Relaxed structures: Pm-3m LaPd3(110) on Immm Nb3B4(001)

4 cells of LaPd3(110) on 9 of Nb3B4(001), with [1-1-2] along [010]; the film is strained by −2.5% and −3.5% in the plane and +3.6% along its normal. The learned potential PET-MAD placed the film on the substrate, for up to three pairs of terminations. DFT then relaxed up to 6 Å on each side of the interface, with the rest of the substrate held and the rest of the film rigid, and the same atoms of each slab alone.

The interface (72 B, 16 La, 54 Nb and 48 Pd atoms), relaxed in r2SCAN+rVV10:
190
Lattice="0 9.8947 0 -9.4232 -3.2982 0 0 0 38.4" pbc="T T F"
Nb -6.284 -1.65 6.776
Nb -6.284 1.648 6.776
Nb -3.143 1.648 6.776
Nb -0.002 1.648 6.776
Nb -6.284 4.947 6.776
Nb -3.143 4.946 6.776
Nb -0.002 4.947 6.776
Nb -3.143 8.245 6.776
Nb -0.002 8.245 6.776
B -7.854 -0.004 7.481
B -4.713 -0.004 7.481
B -1.572 -0.004 7.481
B -7.854 3.294 7.481
B -4.713 3.294 7.481
B -1.572 3.294 7.481
B -7.854 6.593 7.481
B -4.713 6.593 7.481
B -1.572 6.593 7.481
B -6.285 -0.002 8.422
B -3.143 -0.002 8.422
B -0.002 -0.002 8.422
B -6.285 3.297 8.422
B -3.143 3.297 8.422
B -0.002 3.297 8.422
B -6.285 6.595 8.422
B -3.143 6.595 8.422
B -0.002 6.595 8.422
Nb -7.856 -1.65 9.324
Nb -4.715 -1.65 9.324
Nb -7.856 1.648 9.324
Nb -4.715 1.648 9.324
Nb -1.573 1.648 9.324
Nb -7.856 4.946 9.324
Nb -4.715 4.946 9.324
Nb -1.573 4.946 9.324
Nb -1.573 8.244 9.324
B -6.285 -0.001 10.224
B -3.144 -0.001 10.224
B -0.003 -0.001 10.224
B -6.285 3.297 10.224
B -3.144 3.297 10.224
B -0.003 3.297 10.224
B -6.285 6.596 10.224
B -3.144 6.596 10.224
B -0.003 6.596 10.224
B -7.854 0 11.178
B -4.713 0 11.178
B -1.572 0 11.178
B -7.854 3.299 11.178
B -4.713 3.299 11.178
B -1.572 3.299 11.178
B -7.854 6.597 11.178
B -4.713 6.597 11.178
B -1.572 6.597 11.178
Nb -6.282 -1.649 11.91
Nb -6.282 1.649 11.91
Nb -3.141 1.649 11.91
Nb 0 1.649 11.91
Nb -6.282 4.947 11.91
Nb -3.141 4.947 11.91
Nb 0 4.947 11.91
Nb -3.141 8.245 11.91
Nb 0 8.245 11.91
Nb -7.853 0 13.738
Nb -4.712 0 13.738
Nb -1.57 0 13.738
Nb -7.853 3.298 13.738
Nb -4.712 3.298 13.738
Nb -1.57 3.298 13.738
Nb -7.853 6.596 13.738
Nb -4.712 6.596 13.738
Nb -1.57 6.596 13.738
B -6.286 -1.651 14.482
B -6.281 1.649 14.485
B -3.142 1.65 14.484
B 0.001 1.653 14.482
B -6.279 4.95 14.477
B -3.138 4.949 14.482
B -0.001 4.945 14.483
B -3.144 8.243 14.474
B 0.001 8.245 14.47
B -7.854 -1.652 15.443
B -7.85 1.648 15.44
B -4.711 1.65 15.444
B -1.573 1.651 15.438
B -7.847 4.948 15.425
B -4.706 4.953 15.438
B -1.569 4.951 15.443
B -4.718 8.24 15.436
B -1.575 8.245 15.423
Nb -6.282 -0.011 16.347
Nb -3.141 3.311 16.346
Nb -9.417 6.593 16.331
Nb -6.283 6.598 16.349
Nb -3.14 6.593 16.347
Nb -0.006 6.601 16.335
Nb -3.151 -0.003 16.35
Nb -6.271 3.301 16.354
Nb 0 3.3 16.377
B -7.842 4.955 17.24
B -1.58 8.236 17.232
B -7.858 -1.677 17.306
B -1.575 1.639 17.269
B -7.848 1.662 17.272
B -4.711 1.65 17.299
B -4.698 4.967 17.271
B -1.565 4.979 17.308
B -4.725 8.223 17.265
B -3.158 8.234 18.149
B -0.001 8.248 18.095
B -6.306 -1.694 18.182
B -3.154 1.636 18.161
B -0.005 1.625 18.155
B -9.42 1.674 18.16
B -6.267 1.663 18.164
B -6.263 4.957 18.155
B -3.117 4.995 18.181
Nb -1.554 -0.054 18.913
Nb -7.794 0.015 18.946
Nb -1.637 3.284 18.945
Nb -7.869 3.35 18.926
Nb -4.762 -0.078 18.956
Nb -4.649 3.372 18.972
Nb -7.872 6.489 19.01
Nb -4.707 6.6 18.969
Nb -1.556 6.709 19.01
Pd -9.255 -1.525 20.486
Pd -3.247 1.378 20.532
Pd -6.155 1.852 20.501
Pd -0.192 4.846 20.496
Pd -6.363 -1.786 20.74
Pd -3.072 5.107 20.759
Pd -8.491 4.223 21.21
Pd -1.035 9.145 21.277
La -5.96 5.108 22.156
La -3.52 8.192 22.174
Pd -4.184 3.04 22.305
Pd -5.456 0.237 22.43
Pd -1.236 6.489 22.439
Pd -8.238 6.821 22.475
La -8.031 1.538 22.69
La -1.438 2.001 22.684
Pd -3.586 5.737 23.805
Pd -5.88 7.56 23.83
Pd -8.258 4.22 24.027
Pd -1.238 9.171 24.059
Pd -8.29 -0.799 24.173
Pd -3.527 0.865 24.216
Pd -1.147 4.271 24.203
Pd -5.964 2.623 24.256
Pd -5.871 5.14 25.476
Pd -3.605 8.219 25.469
La -5.887 0.038 25.614
Pd -1.209 1.736 25.641
La -3.586 3.428 25.605
La -8.247 6.637 25.565
La -1.23 6.739 25.562
Pd -8.262 1.738 25.651
Pd -8.264 -0.743 27.13
Pd -3.561 0.915 27.124
Pd -5.908 2.555 27.13
Pd -8.273 4.213 27.124
Pd -1.205 4.213 27.124
Pd -3.552 5.853 27.13
Pd -5.917 7.511 27.124
Pd -1.197 9.151 27.13
La -8.272 1.735 28.615
La -1.205 1.735 28.615
La -5.916 5.033 28.615
La -3.561 8.331 28.615
Pd -5.914 0.088 28.726
Pd -3.559 3.386 28.726
Pd -8.27 6.685 28.726
Pd -1.203 6.685 28.726
Pd -8.238 -0.763 30.246
Pd -3.593 0.938 30.244
Pd -5.882 2.535 30.246
Pd -8.305 4.236 30.244
Pd -1.237 4.236 30.244
Pd -3.526 5.834 30.246
Pd -5.949 7.534 30.244
Pd -1.17 9.132 30.246
Pd -8.273 1.737 31.513
Pd -1.206 1.737 31.513
Pd -5.918 5.035 31.513
Pd -3.562 8.333 31.513
La -5.918 0.087 31.761
La -3.562 3.385 31.761
La -8.274 6.684 31.761
La -1.206 6.684 31.761

The strained slab of Pm-3m LaPd3(110) alone (16 La and 48 Pd atoms), relaxed in r2SCAN+rVV10:
64
Lattice="0 9.8947 0 -9.4232 -3.2982 0 0 0 24" pbc="T T F"
Pd -8.186 -0.778 6.743
Pd -3.612 0.961 6.743
Pd -5.831 2.519 6.743
Pd -8.322 4.258 6.743
Pd -1.254 4.26 6.743
Pd -3.474 5.818 6.743
Pd -5.966 7.558 6.743
Pd -1.118 9.115 6.743
La -8.254 1.74 7.926
La -1.186 1.74 7.917
La -5.898 5.037 7.92
La -3.542 8.336 7.922
Pd -5.898 0.091 8.103
Pd -3.542 3.389 8.102
Pd -8.254 6.687 8.102
Pd -1.186 6.687 8.102
Pd -8.266 -0.726 9.599
Pd -3.529 0.906 9.598
Pd -5.909 2.573 9.599
Pd -8.241 4.204 9.599
Pd -1.174 4.203 9.598
Pd -3.554 5.871 9.599
Pd -5.885 7.502 9.599
Pd -1.197 9.17 9.598
La -5.897 0.09 11.076
Pd -8.252 1.739 11.088
Pd -1.185 1.739 11.087
La -3.541 3.389 11.077
Pd -5.896 5.037 11.088
La -8.253 6.687 11.077
La -1.186 6.687 11.076
Pd -3.54 8.335 11.087
Pd -8.246 -0.74 12.614
Pd -3.543 0.918 12.608
Pd -5.89 2.558 12.614
Pd -8.254 4.216 12.608
Pd -1.187 4.216 12.608
Pd -3.534 5.856 12.614
Pd -5.898 7.514 12.608
Pd -1.178 9.155 12.614
La -8.254 1.738 14.099
La -1.186 1.738 14.099
La -5.898 5.036 14.099
La -3.542 8.335 14.099
Pd -5.896 0.091 14.21
Pd -3.54 3.39 14.21
Pd -8.252 6.688 14.21
Pd -1.184 6.688 14.21
Pd -8.219 -0.759 15.73
Pd -3.575 0.941 15.728
Pd -5.863 2.539 15.73
Pd -8.286 4.239 15.728
Pd -1.219 4.239 15.728
Pd -3.508 5.837 15.73
Pd -5.93 7.538 15.728
Pd -1.152 9.135 15.73
Pd -8.255 1.74 16.997
Pd -1.188 1.74 16.997
Pd -5.899 5.038 16.997
Pd -3.543 8.336 16.997
La -5.899 0.09 17.245
La -3.543 3.388 17.245
La -8.255 6.687 17.245
La -1.188 6.687 17.245

The interface (72 B, 16 La, 54 Nb and 48 Pd atoms), relaxed in r2SCAN+rVV10:
190
Lattice="0 9.8947 0 -9.4232 -3.2982 0 0 0 38.4" pbc="T T F"
Nb -6.284 -1.65 6.546
Nb -6.284 1.648 6.546
Nb -3.143 1.648 6.546
Nb -0.002 1.648 6.546
Nb -6.284 4.947 6.546
Nb -3.143 4.946 6.546
Nb -0.002 4.947 6.546
Nb -3.143 8.245 6.546
Nb -0.002 8.245 6.546
B -7.854 -0.004 7.251
B -4.713 -0.004 7.251
B -1.572 -0.004 7.251
B -7.854 3.294 7.251
B -4.713 3.294 7.251
B -1.572 3.294 7.251
B -7.854 6.593 7.251
B -4.713 6.593 7.251
B -1.572 6.593 7.251
B -6.285 -0.002 8.192
B -3.143 -0.002 8.192
B -0.002 -0.002 8.192
B -6.285 3.297 8.192
B -3.143 3.297 8.192
B -0.002 3.297 8.192
B -6.285 6.595 8.192
B -3.143 6.595 8.192
B -0.002 6.595 8.192
Nb -7.856 -1.65 9.094
Nb -4.715 -1.65 9.094
Nb -7.856 1.648 9.094
Nb -4.715 1.648 9.094
Nb -1.573 1.648 9.094
Nb -7.856 4.946 9.094
Nb -4.715 4.946 9.094
Nb -1.573 4.946 9.094
Nb -1.573 8.244 9.094
B -6.285 -0.001 9.994
B -3.144 -0.001 9.994
B -0.003 -0.001 9.994
B -6.285 3.297 9.994
B -3.144 3.297 9.994
B -0.003 3.297 9.994
B -6.285 6.596 9.994
B -3.144 6.596 9.994
B -0.003 6.596 9.994
B -7.854 0 10.947
B -4.713 0 10.947
B -1.572 0 10.947
B -7.854 3.299 10.947
B -4.713 3.299 10.947
B -1.572 3.299 10.947
B -7.854 6.597 10.947
B -4.713 6.597 10.947
B -1.572 6.597 10.947
Nb -6.282 -1.649 11.68
Nb -6.282 1.649 11.68
Nb -3.141 1.649 11.68
Nb 0 1.649 11.68
Nb -6.282 4.947 11.68
Nb -3.141 4.947 11.68
Nb 0 4.947 11.68
Nb -3.141 8.245 11.68
Nb 0 8.245 11.68
Nb -7.853 0 13.508
Nb -4.712 0 13.508
Nb -1.57 0 13.508
Nb -7.853 3.298 13.508
Nb -4.712 3.298 13.508
Nb -1.57 3.298 13.508
Nb -7.853 6.596 13.508
Nb -4.712 6.596 13.508
Nb -1.57 6.596 13.508
B -6.278 4.95 14.247
B -0.002 8.248 14.246
B -6.283 -1.648 14.254
B -6.282 1.645 14.252
B -0.001 1.648 14.258
B -3.142 1.651 14.253
B -3.139 4.946 14.253
B -0.001 4.947 14.255
B -3.143 8.247 14.255
B -7.852 -1.649 15.213
B -4.713 -1.649 15.214
B -7.854 1.649 15.204
B -4.709 1.648 15.209
B -1.572 1.646 15.213
B -4.706 4.948 15.204
B -1.571 4.946 15.212
B -7.854 4.95 15.198
B -1.574 8.25 15.209
Nb -6.289 -0.006 16.128
Nb -3.145 0.003 16.127
Nb -0.008 0.003 16.124
Nb -9.421 3.301 16.121
Nb -6.272 3.299 16.1
Nb -3.141 3.297 16.133
Nb -0.005 3.292 16.117
Nb -6.27 6.601 16.115
Nb -3.145 6.599 16.126
B -4.713 1.65 17.043
B -7.853 1.653 17.039
B -4.696 4.944 17.044
B -7.846 4.962 17.003
B -1.579 8.257 17.043
B -7.848 -1.662 17.058
B -1.575 1.64 17.058
B -1.571 4.954 17.054
B -4.724 8.24 17.075
B -9.417 -1.658 17.941
B -6.284 1.671 17.919
B -6.259 4.942 17.893
B -0.001 4.939 17.922
B -3.168 8.252 17.946
B -0.01 8.263 17.948
B -6.279 -1.664 17.984
B -3.144 1.631 17.964
B -3.132 4.96 17.959
Nb -7.85 0 18.713
Nb -4.747 0.018 18.709
Nb -1.598 -0.007 18.748
Nb -7.821 3.35 18.654
Nb -4.696 3.299 18.715
Nb -1.583 3.285 18.71
Nb -7.813 6.552 18.679
Nb -1.578 6.639 18.689
Nb -4.723 6.551 18.771
Pd -9.397 -1.864 20.28
Pd -9.287 1.941 20.259
Pd -3.186 8.294 20.335
Pd -6.542 1.629 20.471
Pd -6.188 4.829 20.479
La -6.483 -1.636 21.472
La -8.961 4.854 21.512
La -4.011 1.707 21.599
La -2.144 4.849 21.639
Pd -1.751 0.095 21.696
Pd -4.376 6.399 21.677
Pd -8.768 0.036 21.889
Pd -8.875 -2.502 23.12
Pd -4.175 -0.839 23.065
Pd -9.041 2.459 23.124
Pd -1.912 7.408 23.05
Pd -6.461 0.81 23.155
Pd -1.812 2.465 23.245
Pd -6.613 5.745 23.153
Pd -4.249 4.083 23.275
Pd -6.546 -1.666 24.612
La -6.621 3.256 24.604
Pd -8.945 4.91 24.609
La -1.844 -0.04 24.72
Pd -4.208 1.61 24.661
Pd -1.86 4.948 24.678
La -4.217 6.601 24.734
La -8.886 -0.019 24.759
Pd -8.921 -2.498 26.197
Pd -4.211 -0.849 26.199
Pd -6.565 0.801 26.197
Pd -8.923 2.449 26.199
Pd -1.856 2.449 26.199
Pd -4.21 4.099 26.197
Pd -6.567 5.747 26.199
Pd -1.854 7.397 26.197
La -6.567 -1.675 27.697
La -4.212 1.624 27.697
La -8.923 4.922 27.697
La -1.856 4.922 27.697
Pd -8.926 -0.019 27.769
Pd -1.859 -0.019 27.769
Pd -6.571 3.279 27.769
Pd -4.215 6.578 27.769
Pd -8.953 -2.474 29.227
Pd -6.597 0.824 29.227
Pd -4.241 4.123 29.227
Pd -1.886 7.421 29.227
Pd -4.161 -0.884 29.258
Pd -8.873 2.414 29.258
Pd -1.805 2.414 29.258
Pd -6.517 5.712 29.258
Pd -6.515 -1.711 30.577
Pd -4.159 1.587 30.577
Pd -8.871 4.885 30.577
Pd -1.804 4.885 30.577
La -8.95 0.003 31.002
La -1.883 0.003 31.002
La -6.594 3.301 31.002
La -4.238 6.599 31.002
Pd -8.564 -2.742 31.938
Pd -6.208 0.556 31.938
Pd -3.852 3.854 31.938
Pd -1.496 7.152 31.938

The strained slab of Pm-3m LaPd3(110) alone (16 La and 48 Pd atoms), relaxed in r2SCAN+rVV10:
64
Lattice="0 9.8947 0 -9.4232 -3.2982 0 0 0 25.6" pbc="T T F"
Pd -9.29 2.431 6.82
Pd -1.998 7.519 7.222
Pd -9.392 -2.172 7.379
Pd -5.656 4.477 7.972
Pd -6.99 2.191 8.09
La -8.797 4.898 8.248
La -1.989 4.907 8.242
La -6.634 -1.651 8.283
La -4.277 1.637 8.352
Pd -8.819 0.159 8.511
Pd -4.268 6.721 8.544
Pd -2.029 -0.037 8.572
Pd -1.84 2.472 9.813
Pd -8.915 -2.479 10.001
Pd -4.268 -0.82 9.969
Pd -9.011 2.49 9.998
Pd -6.614 5.865 10.035
Pd -1.853 7.402 9.978
Pd -4.106 4.082 10.064
Pd -6.51 0.685 10.157
La -6.583 3.291 11.385
Pd -8.925 4.94 11.446
Pd -6.588 -1.687 11.509
La -8.956 -0.009 11.53
La -1.865 -0.004 11.506
Pd -4.191 1.651 11.466
Pd -1.855 4.927 11.459
La -4.199 6.599 11.54
Pd -8.93 -2.482 13.016
Pd -4.22 -0.834 13.019
Pd -6.574 0.816 13.016
Pd -8.932 2.464 13.019
Pd -1.864 2.464 13.019
Pd -4.218 4.114 13.016
Pd -6.576 5.763 13.019
Pd -1.862 7.412 13.016
La -6.576 -1.66 14.517
La -4.22 1.639 14.517
La -8.932 4.937 14.517
La -1.865 4.937 14.517
Pd -8.935 -0.004 14.589
Pd -1.868 -0.004 14.589
Pd -6.579 3.295 14.589
Pd -4.223 6.593 14.589
Pd -8.962 -2.459 16.047
Pd -6.606 0.84 16.047
Pd -4.25 4.138 16.047
Pd -1.894 7.436 16.047
Pd -4.17 -0.869 16.078
Pd -8.881 2.429 16.078
Pd -1.814 2.429 16.078
Pd -6.525 5.727 16.078
Pd -6.524 -1.696 17.396
Pd -4.168 1.602 17.396
Pd -8.88 4.9 17.396
Pd -1.812 4.9 17.396
La -8.959 0.018 17.822
La -1.891 0.018 17.822
La -6.603 3.316 17.822
La -4.247 6.614 17.822
Pd -8.572 -2.727 18.758
Pd -6.216 0.571 18.758
Pd -3.861 3.869 18.758
Pd -1.505 7.167 18.758

The interface (72 B, 16 La, 54 Nb and 48 Pd atoms), relaxed in r2SCAN+rVV10:
190
Lattice="0 9.8947 0 -9.4232 -3.2982 0 0 0 38.4" pbc="T T F"
Nb -6.284 -1.65 6.699
Nb -6.284 1.648 6.699
Nb -3.143 1.648 6.699
Nb -0.002 1.648 6.699
Nb -6.284 4.947 6.699
Nb -3.143 4.946 6.699
Nb -0.002 4.947 6.699
Nb -3.143 8.245 6.699
Nb -0.002 8.245 6.699
B -7.854 -0.004 7.404
B -4.713 -0.004 7.404
B -1.572 -0.004 7.404
B -7.854 3.294 7.404
B -4.713 3.294 7.404
B -1.572 3.294 7.404
B -7.854 6.593 7.404
B -4.713 6.593 7.404
B -1.572 6.593 7.404
B -6.285 -0.002 8.344
B -3.143 -0.002 8.344
B -0.002 -0.002 8.344
B -6.285 3.297 8.344
B -3.143 3.297 8.344
B -0.002 3.297 8.344
B -6.285 6.595 8.344
B -3.143 6.595 8.344
B -0.002 6.595 8.344
Nb -7.856 -1.65 9.246
Nb -4.715 -1.65 9.246
Nb -7.856 1.648 9.246
Nb -4.715 1.648 9.246
Nb -1.573 1.648 9.246
Nb -7.856 4.946 9.246
Nb -4.715 4.946 9.246
Nb -1.573 4.946 9.246
Nb -1.573 8.244 9.246
B -6.285 -0.001 10.147
B -3.144 -0.001 10.147
B -0.003 -0.001 10.147
B -6.285 3.297 10.147
B -3.144 3.297 10.147
B -0.003 3.297 10.147
B -6.285 6.596 10.147
B -3.144 6.596 10.147
B -0.003 6.596 10.147
B -7.854 0 11.1
B -4.713 0 11.1
B -1.572 0 11.1
B -7.854 3.299 11.1
B -4.713 3.299 11.1
B -1.572 3.299 11.1
B -7.854 6.597 11.1
B -4.713 6.597 11.1
B -1.572 6.597 11.1
Nb -6.282 -1.649 11.832
Nb -6.282 1.649 11.832
Nb -3.141 1.649 11.832
Nb 0 1.649 11.832
Nb -6.282 4.947 11.832
Nb -3.141 4.947 11.832
Nb 0 4.947 11.832
Nb -3.141 8.245 11.832
Nb 0 8.245 11.832
Nb -7.853 0 13.661
Nb -4.712 0 13.661
Nb -1.57 0 13.661
Nb -7.853 3.298 13.661
Nb -4.712 3.298 13.661
Nb -1.57 3.298 13.661
Nb -7.853 6.596 13.661
Nb -4.712 6.596 13.661
Nb -1.57 6.596 13.661
B -9.42 -1.65 14.408
B -6.284 -1.649 14.411
B -9.421 1.65 14.409
B -3.141 1.646 14.4
B -6.287 1.653 14.409
B -9.421 4.949 14.415
B -6.284 4.943 14.411
B -3.141 4.949 14.393
B -3.14 8.245 14.396
B -7.852 -1.65 15.369
B -4.715 -1.647 15.361
B -4.719 1.649 15.363
B -1.564 1.646 15.359
B -7.852 1.652 15.37
B -7.848 4.946 15.376
B -4.717 4.944 15.362
B -1.568 4.949 15.352
B -1.568 8.245 15.365
Nb -3.142 3.297 16.241
Nb -9.416 -3.297 16.285
Nb -6.289 0.008 16.276
Nb -3.142 -0.009 16.261
Nb -9.421 3.305 16.274
Nb -6.286 3.296 16.293
Nb -0.005 3.294 16.273
Nb -6.279 6.589 16.283
Nb -3.134 6.601 16.255
B -7.853 -1.65 17.21
B -4.711 -1.644 17.195
B -7.85 1.665 17.212
B -4.721 1.65 17.191
B -1.567 1.651 17.192
B -7.842 4.942 17.226
B -4.716 4.925 17.195
B -1.573 4.944 17.172
B -1.572 8.247 17.209
B -3.135 1.646 18.05
B -3.145 4.944 18.03
B -6.28 -1.629 18.11
B -0.022 1.653 18.141
B -0.014 4.963 18.074
B -3.125 8.247 18.131
B -0.011 8.232 18.106
B -6.275 1.646 18.188
B -6.262 4.931 18.172
Nb -7.902 0.016 18.832
Nb -4.67 0.002 18.812
Nb -1.608 0.013 18.837
Nb -4.664 6.604 18.808
Nb -7.853 3.302 18.907
Nb -4.63 3.261 18.864
Nb -1.624 3.331 18.87
Nb -7.848 6.599 18.859
Nb -1.607 6.553 18.857
Pd -9.414 4.982 20.504
Pd -6.245 -1.685 20.568
Pd -0.185 5.063 20.562
La -6.533 1.29 21.219
Pd -2.853 3.544 21.222
La -5.695 5.135 21.313
La -2.976 8.21 21.321
La -0.185 1.647 21.368
Pd -2.926 0.979 22.331
Pd -7.832 3.738 22.307
Pd -2.877 5.756 22.8
Pd -7.417 -0.843 23.002
Pd -5.125 2.719 22.959
Pd -0.246 4.07 22.962
Pd -5.145 7.415 22.993
Pd -0.602 9.157 22.958
Pd -7.418 1.705 24.335
La -0.447 6.567 24.285
La -5.05 0.062 24.422
Pd -0.391 1.632 24.404
La -2.684 3.296 24.381
Pd -5.1 4.993 24.433
La -7.513 6.455 24.368
Pd -2.796 8.252 24.371
Pd -7.463 -0.828 25.875
Pd -2.731 0.832 25.903
Pd -5.089 2.507 25.901
Pd -7.485 4.092 25.907
Pd -0.379 4.14 25.897
Pd -2.75 5.786 25.885
Pd -5.131 7.435 25.906
Pd -0.417 9.041 25.886
Pd -5.102 0.003 27.407
Pd -2.746 3.301 27.407
Pd -7.458 6.6 27.407
Pd -0.39 6.6 27.407
La -7.459 1.649 27.456
La -0.392 1.649 27.456
La -5.103 4.947 27.456
La -2.747 8.245 27.456
Pd -7.432 -0.842 28.899
Pd -2.775 0.847 28.902
Pd -5.076 2.456 28.899
Pd -7.486 4.145 28.902
Pd -0.419 4.145 28.902
Pd -2.72 5.755 28.899
Pd -5.13 7.444 28.902
Pd -0.364 9.053 28.899
Pd -7.46 1.654 30.399
Pd -0.392 1.653 30.399
Pd -5.104 4.952 30.399
Pd -2.748 8.25 30.399
La -5.108 -0.001 30.608
La -2.752 3.297 30.608
La -7.463 6.595 30.608
La -0.396 6.595 30.608
Pd -7.531 -0.775 31.755
Pd -2.682 0.78 31.759
Pd -5.175 2.523 31.755
Pd -7.393 4.078 31.759
Pd -0.326 4.078 31.759
Pd -2.819 5.822 31.755
Pd -5.038 7.376 31.759
Pd -0.463 9.12 31.755

The strained slab of Pm-3m LaPd3(110) alone (16 La and 48 Pd atoms), relaxed in r2SCAN+rVV10:
64
Lattice="0 9.8947 0 -9.4232 -3.2982 0 0 0 24" pbc="T T F"
La -7.455 1.647 6.793
La -0.387 1.647 6.793
La -5.099 4.945 6.793
La -2.743 8.244 6.793
Pd -5.099 -0.001 6.975
Pd -2.743 3.297 6.975
Pd -7.455 6.596 6.975
Pd -0.387 6.596 6.975
Pd -7.472 -0.81 8.26
Pd -2.725 0.808 8.259
Pd -5.116 2.488 8.26
Pd -7.436 4.106 8.259
Pd -0.369 4.106 8.259
Pd -2.761 5.786 8.26
Pd -5.08 7.405 8.259
Pd -0.405 9.084 8.26
Pd -7.454 1.648 9.805
Pd -0.386 1.647 9.805
Pd -5.098 4.946 9.805
Pd -2.742 8.244 9.805
La -5.098 -0.002 9.904
La -2.742 3.296 9.904
La -7.453 6.595 9.904
La -0.386 6.595 9.904
Pd -7.46 -0.82 11.373
Pd -2.734 0.816 11.373
Pd -5.105 2.479 11.373
Pd -7.446 4.115 11.373
Pd -0.378 4.115 11.373
Pd -2.749 5.777 11.373
Pd -5.09 7.413 11.373
Pd -0.393 9.075 11.373
Pd -5.096 0 12.89
La -7.453 1.646 12.939
La -0.386 1.646 12.939
Pd -2.74 3.299 12.89
La -5.097 4.944 12.939
Pd -7.452 6.597 12.89
Pd -0.384 6.597 12.89
La -2.741 8.242 12.939
Pd -7.426 -0.845 14.382
Pd -2.769 0.844 14.385
Pd -5.07 2.454 14.382
Pd -7.48 4.142 14.385
Pd -0.413 4.142 14.385
Pd -2.714 5.752 14.382
Pd -5.124 7.441 14.385
Pd -0.358 9.05 14.382
Pd -7.454 1.651 15.882
Pd -0.386 1.651 15.882
Pd -5.098 4.949 15.882
Pd -2.742 8.247 15.882
La -5.101 -0.004 16.091
La -2.746 3.294 16.091
La -7.457 6.592 16.091
La -0.39 6.592 16.091
Pd -7.525 -0.778 17.238
Pd -2.676 0.777 17.242
Pd -5.169 2.52 17.238
Pd -7.387 4.075 17.242
Pd -0.32 4.075 17.242
Pd -2.813 5.819 17.238
Pd -5.032 7.374 17.242
Pd -0.457 9.117 17.238
